Relaxed structures from a DFT study of 3-hexyne adsorbed on TiN(111), with a full layer of O in the places of the next N, and H on one O in three

They can include metastable forms and reference structures, such as a clean host or a free molecule. Learned potentials proposed many of the starting structures, and made any amorphous part.

A slab (C6H17N63O42Ti84), relaxed in r2SCAN+rVV10 with the first 84 atoms held:
212
Lattice="13.6884 0 0 -6.8442 11.8545 0 0 0 34" pbc="T T F"
O 4.563 0 5
O 1.629 0.565 5
O 12.385 1.129 5
O 9.452 1.694 5
O 6.518 2.258 5
O 3.585 2.822 5
O 0.652 3.387 5
O -2.281 3.951 5
O 8.474 4.516 5
O 5.541 5.08 5
O 2.607 5.645 5
O -0.326 6.21 5
O -3.259 6.774 5
O 7.496 7.338 5
O 4.563 7.903 5
O 1.63 8.467 5
O -1.304 9.032 5
O -4.237 9.597 5
O 6.518 10.161 5
O 3.585 10.726 5
O 0.652 11.29 5
Ti 9.126 0 5.95
Ti 6.192 0.565 5.95
Ti 3.259 1.129 5.95
Ti 0.326 1.694 5.95
Ti 11.081 2.258 5.95
Ti 8.148 2.822 5.95
Ti 5.215 3.387 5.95
Ti 2.281 3.951 5.95
Ti -0.652 4.516 5.95
Ti 10.103 5.08 5.95
Ti 7.17 5.645 5.95
Ti 4.237 6.21 5.95
Ti 1.304 6.774 5.95
Ti -1.63 7.338 5.95
Ti -4.563 7.903 5.95
Ti 6.192 8.467 5.95
Ti 3.259 9.032 5.95
Ti 0.326 9.597 5.95
Ti -2.607 10.161 5.95
Ti -5.541 10.726 5.95
Ti 5.215 11.29 5.95
N 0 0 7.17
N 10.755 0.565 7.17
N 7.822 1.129 7.17
N 4.889 1.694 7.17
N 1.956 2.258 7.17
N -0.978 2.822 7.17
N 9.777 3.387 7.17
N 6.844 3.951 7.17
N 3.911 4.516 7.17
N 0.978 5.08 7.17
N -1.956 5.645 7.17
N 8.8 6.21 7.17
N 5.867 6.774 7.17
N 2.933 7.338 7.17
N 0 7.903 7.17
N -2.933 8.467 7.17
N 7.822 9.032 7.17
N 4.889 9.597 7.17
N 1.956 10.161 7.17
N -0.978 10.726 7.17
N -3.911 11.29 7.17
Ti 4.563 0 8.389
Ti 1.629 0.565 8.389
Ti 12.385 1.129 8.389
Ti 9.452 1.694 8.389
Ti 6.518 2.258 8.389
Ti 3.585 2.822 8.389
Ti 0.652 3.387 8.389
Ti -2.281 3.951 8.389
Ti 8.474 4.516 8.389
Ti 5.541 5.08 8.389
Ti 2.607 5.645 8.389
Ti -0.326 6.21 8.389
Ti -3.259 6.774 8.389
Ti 7.496 7.338 8.389
Ti 4.563 7.903 8.389
Ti 1.63 8.467 8.389
Ti -1.304 9.032 8.389
Ti -4.237 9.597 8.389
Ti 6.518 10.161 8.389
Ti 3.585 10.726 8.389
Ti 0.652 11.29 8.389
N 9.124 0.002 9.612
N 6.199 0.565 9.613
N 3.261 1.125 9.613
N 0.325 1.695 9.613
N 11.088 2.259 9.613
N 8.15 2.818 9.612
N 5.214 3.388 9.613
N 2.288 3.951 9.613
N -0.649 4.513 9.612
N 10.103 5.082 9.613
N 7.178 5.644 9.613
N 4.239 6.205 9.612
N 1.302 6.776 9.613
N -1.623 7.339 9.613
N -4.561 7.899 9.612
N 6.192 8.469 9.612
N 3.266 9.032 9.612
N 0.328 9.592 9.612
N -2.609 10.162 9.613
N -5.533 10.726 9.613
N 5.217 11.286 9.611
Ti 10.76 0.565 10.832
Ti 4.895 1.689 10.835
Ti 1.96 2.256 10.834
Ti -0.972 2.823 10.85
Ti 9.783 3.384 10.835
Ti 6.849 3.95 10.835
Ti 0.984 5.077 10.834
Ti -1.952 5.644 10.835
Ti 5.874 6.769 10.832
Ti 2.937 7.337 10.834
Ti -2.927 8.464 10.834
Ti 7.826 9.03 10.834
Ti 1.961 10.156 10.834
Ti -0.973 10.724 10.835
Ti -6.838 11.851 10.834
Ti 7.827 1.128 10.851
Ti 3.916 4.515 10.851
Ti 8.806 6.208 10.851
Ti 0.004 7.902 10.852
Ti 4.894 9.596 10.85
Ti -3.906 11.289 10.852
N 1.643 0.554 12.069
N 12.391 1.138 12.067
N 9.444 1.689 12.065
N 6.532 2.247 12.069
N 3.591 2.832 12.068
N 0.643 3.381 12.067
N -2.268 3.941 12.068
N 8.48 4.526 12.069
N 5.533 5.074 12.065
N 2.62 5.634 12.067
N -0.319 6.22 12.069
N -3.267 6.768 12.068
N 7.508 7.328 12.066
N 4.568 7.912 12.064
N 1.624 8.462 12.069
N -1.29 9.021 12.069
N -4.231 9.607 12.069
N 6.512 10.156 12.064
N 3.597 10.714 12.064
N 0.657 11.3 12.067
N -2.289 11.849 12.069
Ti 0.39 1.638 13.248
Ti 5.281 3.333 13.247
Ti -0.633 4.594 13.249
Ti 10.169 5.027 13.249
Ti 7.095 5.618 13.25
Ti 4.255 6.285 13.243
Ti 1.371 6.722 13.248
Ti -4.545 7.979 13.249
Ti 6.25 8.422 13.246
Ti 0.346 9.673 13.25
Ti -2.542 10.107 13.249
Ti 5.232 11.355 13.246
Ti 2.346 11.803 13.24
Ti 6.116 0.536 13.254
Ti 3.277 1.206 13.251
Ti 11.005 2.23 13.25
Ti 8.167 2.9 13.252
Ti 2.205 3.923 13.251
Ti -1.706 7.31 13.254
Ti 3.191 9.006 13.261
Ti -5.619 10.698 13.254
O 10.763 0.562 14.263
O 4.896 1.691 14.27
O 1.961 2.255 14.27
O 9.786 3.382 14.271
O 6.851 3.95 14.271
O 0.986 5.078 14.269
O -1.948 5.641 14.27
O 5.873 6.771 14.264
O 2.945 7.334 14.272
O -2.928 8.464 14.27
O 7.827 9.027 14.269
O 1.964 10.161 14.269
O -0.97 10.722 14.27
O -6.842 11.853 14.271
O 7.83 1.124 14.382
O -0.972 2.82 14.383
O 3.916 4.512 14.382
O 8.803 6.207 14.383
O 0.007 7.9 14.382
O 4.894 9.593 14.367
O -3.907 11.286 14.382
H 7.844 1.11 15.345
H -0.962 2.835 15.345
H 3.908 4.497 15.344
H 8.794 6.208 15.346
H 0.013 7.9 15.345
H -3.911 11.278 15.345
H 4.905 9.594 15.352
H 11.81 0.21 16.441
H 4.9 7.129 16.449
H 7.321 7.81 16.42
H 2.544 11.354 16.446
H 9.651 1.088 17.2
H 7.057 6.238 17.209
C 9.838 0.016 17.295
C 6.878 7.314 17.285
C 5.37 7.583 17.328
C 5.053 9.003 17.343
C 4.827 10.191 17.341
C 4.504 11.61 17.324
H 11.799 0.235 18.199
H 4.926 7.109 18.209
H 7.367 7.687 18.186
H 2.519 11.51 18.209

A slab (C6H17N63O42Ti84), relaxed in r2SCAN+rVV10 with the first 84 atoms held:
212
Lattice="13.6884 0 0 -6.8442 11.8545 0 0 0 34" pbc="T T F"
O 4.563 0 5
O 1.629 0.565 5
O 12.385 1.129 5
O 9.452 1.694 5
O 6.518 2.258 5
O 3.585 2.822 5
O 0.652 3.387 5
O -2.281 3.951 5
O 8.474 4.516 5
O 5.541 5.08 5
O 2.607 5.645 5
O -0.326 6.21 5
O -3.259 6.774 5
O 7.496 7.338 5
O 4.563 7.903 5
O 1.63 8.467 5
O -1.304 9.032 5
O -4.237 9.597 5
O 6.518 10.161 5
O 3.585 10.726 5
O 0.652 11.29 5
Ti 9.126 0 5.95
Ti 6.192 0.565 5.95
Ti 3.259 1.129 5.95
Ti 0.326 1.694 5.95
Ti 11.081 2.258 5.95
Ti 8.148 2.822 5.95
Ti 5.215 3.387 5.95
Ti 2.281 3.951 5.95
Ti -0.652 4.516 5.95
Ti 10.103 5.08 5.95
Ti 7.17 5.645 5.95
Ti 4.237 6.21 5.95
Ti 1.304 6.774 5.95
Ti -1.63 7.338 5.95
Ti -4.563 7.903 5.95
Ti 6.192 8.467 5.95
Ti 3.259 9.032 5.95
Ti 0.326 9.597 5.95
Ti -2.607 10.161 5.95
Ti -5.541 10.726 5.95
Ti 5.215 11.29 5.95
N 0 0 7.17
N 10.755 0.565 7.17
N 7.822 1.129 7.17
N 4.889 1.694 7.17
N 1.956 2.258 7.17
N -0.978 2.822 7.17
N 9.777 3.387 7.17
N 6.844 3.951 7.17
N 3.911 4.516 7.17
N 0.978 5.08 7.17
N -1.956 5.645 7.17
N 8.8 6.21 7.17
N 5.867 6.774 7.17
N 2.933 7.338 7.17
N 0 7.903 7.17
N -2.933 8.467 7.17
N 7.822 9.032 7.17
N 4.889 9.597 7.17
N 1.956 10.161 7.17
N -0.978 10.726 7.17
N -3.911 11.29 7.17
Ti 4.563 0 8.389
Ti 1.629 0.565 8.389
Ti 12.385 1.129 8.389
Ti 9.452 1.694 8.389
Ti 6.518 2.258 8.389
Ti 3.585 2.822 8.389
Ti 0.652 3.387 8.389
Ti -2.281 3.951 8.389
Ti 8.474 4.516 8.389
Ti 5.541 5.08 8.389
Ti 2.607 5.645 8.389
Ti -0.326 6.21 8.389
Ti -3.259 6.774 8.389
Ti 7.496 7.338 8.389
Ti 4.563 7.903 8.389
Ti 1.63 8.467 8.389
Ti -1.304 9.032 8.389
Ti -4.237 9.597 8.389
Ti 6.518 10.161 8.389
Ti 3.585 10.726 8.389
Ti 0.652 11.29 8.389
N 9.125 0.001 9.612
N 6.199 0.565 9.612
N 3.261 1.124 9.612
N 0.325 1.695 9.613
N 11.089 2.258 9.613
N 8.15 2.819 9.611
N 5.213 3.388 9.613
N 2.288 3.952 9.613
N -0.65 4.512 9.613
N 10.102 5.082 9.613
N 7.178 5.645 9.612
N 4.239 6.205 9.612
N 1.302 6.775 9.613
N -1.623 7.338 9.613
N -4.56 7.899 9.612
N 6.192 8.469 9.612
N 3.267 9.032 9.612
N 0.328 9.592 9.612
N -2.609 10.163 9.613
N -5.534 10.726 9.613
N 5.217 11.286 9.613
Ti 10.76 0.563 10.834
Ti 4.894 1.689 10.834
Ti 1.96 2.256 10.835
Ti 9.783 3.384 10.834
Ti 6.849 3.952 10.832
Ti 0.983 5.077 10.834
Ti -1.951 5.644 10.835
Ti 5.872 6.77 10.834
Ti 2.937 7.337 10.834
Ti -2.927 8.464 10.835
Ti 7.827 9.03 10.834
Ti 1.963 10.156 10.832
Ti -0.974 10.725 10.833
Ti -6.838 11.851 10.834
Ti 7.827 1.128 10.851
Ti -0.973 2.821 10.853
Ti 3.916 4.515 10.851
Ti 8.805 6.21 10.851
Ti 0.005 7.902 10.851
Ti 4.896 9.595 10.85
Ti -3.906 11.289 10.852
N 1.643 0.554 12.069
N 12.391 1.139 12.069
N 9.445 1.688 12.064
N 6.53 2.247 12.064
N 3.59 2.832 12.067
N 0.643 3.381 12.068
N -2.268 3.94 12.069
N 8.48 4.524 12.067
N 5.533 5.076 12.065
N 2.62 5.635 12.068
N -0.32 6.219 12.069
N -3.267 6.768 12.068
N 7.51 7.328 12.068
N 4.569 7.913 12.068
N 1.623 8.461 12.065
N -1.291 9.021 12.067
N -4.231 9.606 12.069
N 6.511 10.155 12.068
N 3.598 10.715 12.067
N 0.657 11.3 12.064
N -2.287 11.85 12.069
Ti 0.392 1.639 13.249
Ti 8.166 2.888 13.248
Ti 5.278 3.334 13.24
Ti 10.167 5.026 13.247
Ti 7.096 5.616 13.25
Ti 4.257 6.287 13.25
Ti 1.369 6.72 13.249
Ti 6.258 8.413 13.246
Ti 3.184 9.004 13.25
Ti 0.345 9.671 13.242
Ti -2.541 10.108 13.247
Ti 2.339 11.809 13.245
Ti 6.125 0.539 13.261
Ti 3.281 1.206 13.251
Ti 11.004 2.228 13.254
Ti 2.205 3.923 13.251
Ti -0.633 4.593 13.252
Ti -1.705 7.31 13.254
Ti -4.543 7.98 13.252
Ti -5.616 10.697 13.253
Ti 5.232 11.367 13.25
O 10.759 0.557 14.271
O 4.899 1.695 14.272
O 1.963 2.255 14.27
O 9.782 3.384 14.269
O 6.85 3.947 14.264
O 0.986 5.078 14.27
O -1.95 5.641 14.27
O 5.875 6.77 14.271
O 2.94 7.337 14.271
O -2.925 8.466 14.27
O 7.828 9.028 14.27
O 1.964 10.158 14.264
O -0.968 10.721 14.269
O -6.838 11.851 14.27
O 7.828 1.124 14.367
O -0.974 2.818 14.383
O 3.916 4.512 14.382
O 8.804 6.204 14.383
O 0.006 7.902 14.382
O 4.895 9.592 14.383
O -3.904 11.287 14.382
H -0.978 2.813 15.345
H 3.903 4.511 15.344
H 8.802 6.193 15.346
H 0.011 7.916 15.345
H 4.915 9.581 15.345
H -3.897 11.284 15.345
H 7.832 1.12 15.352
H 6.278 3.034 16.44
H 8.607 3.99 16.432
H 0.177 10.108 16.444
H 2.523 11.034 16.464
H 7.423 5.065 17.209
H 1.351 9.018 17.218
C 8.097 0.576 17.345
C 7.546 1.653 17.342
C 6.922 2.966 17.323
C 7.944 4.108 17.29
C 0.839 9.98 17.302
C 1.87 11.113 17.339
H 6.272 3.065 18.199
H 8.55 4.114 18.197
H 0.231 9.976 18.207
H 2.51 11.014 18.222

A slab (C6H17N63O42Ti84), relaxed in r2SCAN+rVV10 with the first 84 atoms held:
212
Lattice="13.6884 0 0 -6.8442 11.8545 0 0 0 34" pbc="T T F"
O 4.563 0 5
O 1.629 0.565 5
O 12.385 1.129 5
O 9.452 1.694 5
O 6.518 2.258 5
O 3.585 2.822 5
O 0.652 3.387 5
O -2.281 3.951 5
O 8.474 4.516 5
O 5.541 5.08 5
O 2.607 5.645 5
O -0.326 6.21 5
O -3.259 6.774 5
O 7.496 7.338 5
O 4.563 7.903 5
O 1.63 8.467 5
O -1.304 9.032 5
O -4.237 9.597 5
O 6.518 10.161 5
O 3.585 10.726 5
O 0.652 11.29 5
Ti 9.126 0 5.95
Ti 6.192 0.565 5.95
Ti 3.259 1.129 5.95
Ti 0.326 1.694 5.95
Ti 11.081 2.258 5.95
Ti 8.148 2.822 5.95
Ti 5.215 3.387 5.95
Ti 2.281 3.951 5.95
Ti -0.652 4.516 5.95
Ti 10.103 5.08 5.95
Ti 7.17 5.645 5.95
Ti 4.237 6.21 5.95
Ti 1.304 6.774 5.95
Ti -1.63 7.338 5.95
Ti -4.563 7.903 5.95
Ti 6.192 8.467 5.95
Ti 3.259 9.032 5.95
Ti 0.326 9.597 5.95
Ti -2.607 10.161 5.95
Ti -5.541 10.726 5.95
Ti 5.215 11.29 5.95
N 0 0 7.17
N 10.755 0.565 7.17
N 7.822 1.129 7.17
N 4.889 1.694 7.17
N 1.956 2.258 7.17
N -0.978 2.822 7.17
N 9.777 3.387 7.17
N 6.844 3.951 7.17
N 3.911 4.516 7.17
N 0.978 5.08 7.17
N -1.956 5.645 7.17
N 8.8 6.21 7.17
N 5.867 6.774 7.17
N 2.933 7.338 7.17
N 0 7.903 7.17
N -2.933 8.467 7.17
N 7.822 9.032 7.17
N 4.889 9.597 7.17
N 1.956 10.161 7.17
N -0.978 10.726 7.17
N -3.911 11.29 7.17
Ti 4.563 0 8.389
Ti 1.629 0.565 8.389
Ti 12.385 1.129 8.389
Ti 9.452 1.694 8.389
Ti 6.518 2.258 8.389
Ti 3.585 2.822 8.389
Ti 0.652 3.387 8.389
Ti -2.281 3.951 8.389
Ti 8.474 4.516 8.389
Ti 5.541 5.08 8.389
Ti 2.607 5.645 8.389
Ti -0.326 6.21 8.389
Ti -3.259 6.774 8.389
Ti 7.496 7.338 8.389
Ti 4.563 7.903 8.389
Ti 1.63 8.467 8.389
Ti -1.304 9.032 8.389
Ti -4.237 9.597 8.389
Ti 6.518 10.161 8.389
Ti 3.585 10.726 8.389
Ti 0.652 11.29 8.389
N 9.125 0.001 9.612
N 6.199 0.565 9.612
N 3.261 1.124 9.612
N 0.325 1.695 9.613
N 11.088 2.258 9.613
N 8.15 2.819 9.612
N 5.213 3.388 9.612
N 2.288 3.952 9.613
N -0.65 4.512 9.613
N 10.102 5.082 9.613
N 7.178 5.645 9.613
N 4.239 6.205 9.612
N 1.302 6.775 9.613
N -1.623 7.338 9.613
N -4.56 7.899 9.612
N 6.192 8.469 9.612
N 3.267 9.032 9.612
N 0.328 9.592 9.612
N -2.609 10.162 9.613
N -5.534 10.726 9.613
N 5.217 11.286 9.613
Ti 10.76 0.563 10.835
Ti 4.894 1.689 10.833
Ti 1.96 2.256 10.835
Ti 9.783 3.383 10.834
Ti 6.849 3.951 10.832
Ti 0.983 5.077 10.834
Ti -1.951 5.643 10.835
Ti 5.872 6.77 10.834
Ti 2.937 7.337 10.834
Ti -2.927 8.464 10.835
Ti 7.826 9.03 10.835
Ti 1.962 10.156 10.832
Ti -0.975 10.724 10.833
Ti -6.838 11.851 10.834
Ti 7.827 1.127 10.851
Ti -0.973 2.821 10.853
Ti 3.916 4.515 10.851
Ti 8.805 6.209 10.851
Ti 0.005 7.902 10.851
Ti 4.896 9.594 10.85
Ti -3.907 11.289 10.852
N 1.643 0.553 12.069
N 12.391 1.138 12.069
N 9.445 1.688 12.065
N 6.53 2.247 12.064
N 3.59 2.832 12.067
N 0.643 3.381 12.068
N -2.268 3.94 12.069
N 8.479 4.524 12.068
N 5.532 5.076 12.065
N 2.62 5.634 12.068
N -0.32 6.219 12.069
N -3.267 6.768 12.068
N 7.51 7.327 12.068
N 4.569 7.913 12.068
N 1.623 8.46 12.065
N -1.292 9.021 12.066
N -4.231 9.606 12.069
N 6.511 10.155 12.068
N 3.598 10.715 12.067
N 0.657 11.3 12.064
N -2.288 11.849 12.068
Ti 0.392 1.639 13.249
Ti 5.278 3.333 13.24
Ti 10.167 5.026 13.247
Ti 4.256 6.287 13.25
Ti 1.369 6.72 13.249
Ti 6.258 8.412 13.246
Ti 3.184 9.004 13.25
Ti 0.345 9.671 13.241
Ti -2.541 10.108 13.247
Ti 2.339 11.809 13.246
Ti 6.124 0.539 13.259
Ti 3.28 1.206 13.251
Ti 11.004 2.228 13.254
Ti 8.166 2.888 13.25
Ti 2.205 3.923 13.251
Ti -0.633 4.593 13.252
Ti 7.095 5.615 13.25
Ti -1.705 7.309 13.254
Ti -4.543 7.98 13.252
Ti -5.616 10.696 13.253
Ti 5.232 11.367 13.25
O 10.759 0.557 14.271
O 4.899 1.694 14.271
O 1.963 2.255 14.269
O 9.782 3.384 14.27
O 6.849 3.947 14.264
O 0.985 5.077 14.27
O -1.95 5.641 14.27
O 5.874 6.769 14.271
O 2.94 7.336 14.271
O -2.925 8.466 14.27
O 7.828 9.028 14.271
O 1.962 10.157 14.265
O -0.969 10.721 14.268
O -6.838 11.851 14.27
O 7.827 1.123 14.368
O -0.974 2.818 14.383
O 3.916 4.512 14.382
O 8.804 6.203 14.383
O 0.005 7.902 14.381
O 4.894 9.592 14.383
O -3.904 11.286 14.382
H -0.977 2.813 15.345
H 3.903 4.511 15.344
H 8.803 6.192 15.346
H 0.011 7.919 15.344
H 4.913 9.583 15.345
H -3.896 11.284 15.345
H 7.815 1.101 15.353
H 6.218 2.985 16.413
H 0.021 10.034 16.435
H 8.56 3.904 16.455
H 2.378 10.914 16.5
H 7.384 4.991 17.223
C 7.438 1.576 17.338
C 6.841 2.902 17.309
C 7.885 4.023 17.304
H 1.154 8.927 17.252
C 0.659 9.9 17.309
C 7.966 0.487 17.351
C 1.711 11.012 17.362
H 6.174 3.009 18.171
H 8.476 4.009 18.221
H 0.027 9.916 18.199
H 2.331 10.904 18.259

The free adsorbate (C6H10), relaxed in r2SCAN+rVV10:
16
C6H10
C 1.938 -2.28 -0.028
C 0.431 -2.011 0.027
C 0.112 -0.592 0.021
C -0.112 0.592 0.019
C -0.431 2.01 0.019
C -1.938 2.281 -0.019
H 2.371 -1.858 -0.934
H 2.135 -3.353 -0.018
H 2.44 -1.828 0.827
H 0.008 -2.473 0.924
H -0.06 -2.496 -0.823
H 0.003 2.478 0.909
H 0.05 2.49 -0.839
H -2.383 1.853 -0.917
H -2.135 3.353 -0.012
H -2.43 1.834 0.845

A slab (C6H17N63O42Ti84), relaxed in rev-vdW-DF2 with the first 84 atoms held:
212
Lattice="13.7076 0 0 -6.8538 11.8711 0 0 0 34.0476" pbc="T T F"
O 4.569 0 5.007
O 1.631 0.566 5.007
O 12.402 1.131 5.007
O 9.465 1.696 5.007
O 6.527 2.261 5.007
O 3.59 2.826 5.007
O 0.653 3.392 5.007
O -2.284 3.956 5.007
O 8.486 4.522 5.007
O 5.549 5.087 5.007
O 2.611 5.653 5.007
O -0.327 6.219 5.007
O -3.264 6.784 5.007
O 7.506 7.348 5.007
O 4.569 7.914 5.007
O 1.632 8.479 5.007
O -1.306 9.045 5.007
O -4.243 9.61 5.007
O 6.527 10.175 5.007
O 3.59 10.741 5.007
O 0.653 11.306 5.007
Ti 9.139 0 5.958
Ti 6.201 0.566 5.958
Ti 3.264 1.131 5.958
Ti 0.327 1.696 5.958
Ti 11.097 2.261 5.958
Ti 8.159 2.826 5.958
Ti 5.222 3.392 5.958
Ti 2.284 3.956 5.958
Ti -0.653 4.522 5.958
Ti 10.117 5.087 5.958
Ti 7.18 5.653 5.958
Ti 4.243 6.219 5.958
Ti 1.306 6.784 5.958
Ti -1.632 7.348 5.958
Ti -4.569 7.914 5.958
Ti 6.201 8.479 5.958
Ti 3.264 9.045 5.958
Ti 0.327 9.61 5.958
Ti -2.611 10.175 5.958
Ti -5.549 10.741 5.958
Ti 5.222 11.306 5.958
N 0 0 7.18
N 10.77 0.566 7.18
N 7.833 1.131 7.18
N 4.896 1.696 7.18
N 1.959 2.261 7.18
N -0.979 2.826 7.18
N 9.791 3.392 7.18
N 6.854 3.956 7.18
N 3.917 4.522 7.18
N 0.979 5.087 7.18
N -1.959 5.653 7.18
N 8.812 6.219 7.18
N 5.875 6.784 7.18
N 2.937 7.348 7.18
N 0 7.914 7.18
N -2.937 8.479 7.18
N 7.833 9.045 7.18
N 4.896 9.61 7.18
N 1.959 10.175 7.18
N -0.979 10.741 7.18
N -3.917 11.306 7.18
Ti 4.569 0 8.401
Ti 1.631 0.566 8.401
Ti 12.402 1.131 8.401
Ti 9.465 1.696 8.401
Ti 6.527 2.261 8.401
Ti 3.59 2.826 8.401
Ti 0.653 3.392 8.401
Ti -2.284 3.956 8.401
Ti 8.486 4.522 8.401
Ti 5.549 5.087 8.401
Ti 2.611 5.653 8.401
Ti -0.327 6.219 8.401
Ti -3.264 6.784 8.401
Ti 7.506 7.348 8.401
Ti 4.569 7.914 8.401
Ti 1.632 8.479 8.401
Ti -1.306 9.045 8.401
Ti -4.243 9.61 8.401
Ti 6.527 10.175 8.401
Ti 3.59 10.741 8.401
Ti 0.653 11.306 8.401
N 9.137 0.002 9.626
N 6.208 0.565 9.626
N 3.266 1.126 9.626
N 0.325 1.697 9.626
N 11.104 2.262 9.626
N 8.161 2.822 9.626
N 5.221 3.393 9.626
N 2.291 3.957 9.626
N -0.651 4.519 9.626
N 10.117 5.089 9.626
N 7.187 5.653 9.626
N 4.245 6.214 9.625
N 1.304 6.785 9.626
N -1.626 7.349 9.626
N -4.567 7.91 9.626
N 6.2 8.481 9.625
N 3.27 9.045 9.625
N 0.328 9.605 9.626
N -2.612 10.177 9.626
N -5.541 10.741 9.626
N 5.224 11.302 9.625
Ti 10.775 0.565 10.847
Ti 4.901 1.692 10.849
Ti 1.962 2.259 10.849
Ti 9.796 3.389 10.849
Ti 6.858 3.955 10.849
Ti 0.985 5.085 10.849
Ti -1.954 5.651 10.849
Ti 5.881 6.78 10.847
Ti 2.941 7.347 10.848
Ti -2.932 8.476 10.849
Ti 7.837 9.043 10.849
Ti 1.963 10.171 10.848
Ti -0.975 10.739 10.849
Ti -6.848 11.868 10.849
Ti 7.838 1.13 10.867
Ti -0.974 2.827 10.866
Ti 3.922 4.521 10.866
Ti 8.818 6.217 10.866
Ti 0.004 7.913 10.867
Ti 4.9 9.609 10.866
Ti -3.912 11.305 10.867
N 1.645 0.555 12.083
N 12.408 1.14 12.082
N 9.457 1.692 12.08
N 6.541 2.25 12.083
N 3.596 2.836 12.083
N 0.644 3.385 12.082
N -2.271 3.947 12.082
N 8.492 4.532 12.083
N 5.541 5.081 12.08
N 2.623 5.642 12.081
N -0.32 6.229 12.083
N -3.272 6.778 12.083
N 7.518 7.339 12.082
N 4.574 7.923 12.079
N 1.626 8.474 12.083
N -1.292 9.034 12.083
N -4.237 9.62 12.083
N 6.521 10.17 12.079
N 3.602 10.73 12.078
N 0.658 11.315 12.081
N -2.293 11.865 12.083
Ti 6.127 0.537 13.271
Ti 3.282 1.208 13.268
Ti 0.39 1.64 13.265
Ti 11.023 2.232 13.266
Ti 8.178 2.903 13.269
Ti 5.288 3.338 13.265
Ti 2.21 3.929 13.267
Ti -0.633 4.6 13.266
Ti 10.182 5.034 13.266
Ti 7.106 5.626 13.267
Ti 4.26 6.294 13.26
Ti 1.373 6.731 13.266
Ti -1.707 7.32 13.27
Ti -4.552 7.99 13.266
Ti 6.258 8.434 13.265
Ti 3.198 9.019 13.275
Ti 0.347 9.686 13.266
Ti -2.546 10.121 13.266
Ti -5.625 10.712 13.271
Ti 5.24 11.37 13.266
Ti 2.348 11.819 13.256
O 10.776 0.562 14.292
O 4.903 1.693 14.296
O 1.964 2.258 14.295
O 9.799 3.387 14.297
O 6.86 3.956 14.297
O 0.987 5.085 14.295
O -1.951 5.649 14.296
O 5.88 6.78 14.291
O 2.948 7.344 14.297
O -2.932 8.476 14.296
O 7.838 9.04 14.296
O 1.966 10.174 14.294
O -0.971 10.737 14.296
O -6.85 11.869 14.296
O 7.84 1.125 14.405
O -0.974 2.824 14.407
O 3.921 4.519 14.406
O 8.816 6.215 14.407
O 0.007 7.911 14.407
O 4.899 9.608 14.395
O -3.912 11.302 14.407
H 7.855 1.108 15.379
H -0.963 2.834 15.38
H 3.913 4.503 15.379
H 8.812 6.217 15.381
H 0.012 7.91 15.38
H 4.873 9.611 15.391
H -3.914 11.297 15.38
H 11.345 0.213 16.548
H 4.922 7.109 16.492
H 7.295 7.974 16.545
H 2.139 11.175 16.561
H 9.13 0.872 17.43
H 7.121 6.394 17.37
C 6.852 7.46 17.41
C 5.321 7.608 17.391
C 4.885 9 17.392
C 4.55 10.17 17.403
C 4.096 11.556 17.432
C 2.564 11.679 17.441
H 11.376 0.183 18.32
H 4.88 7.095 18.263
H 7.277 7.894 18.326
H 2.134 11.218 18.341
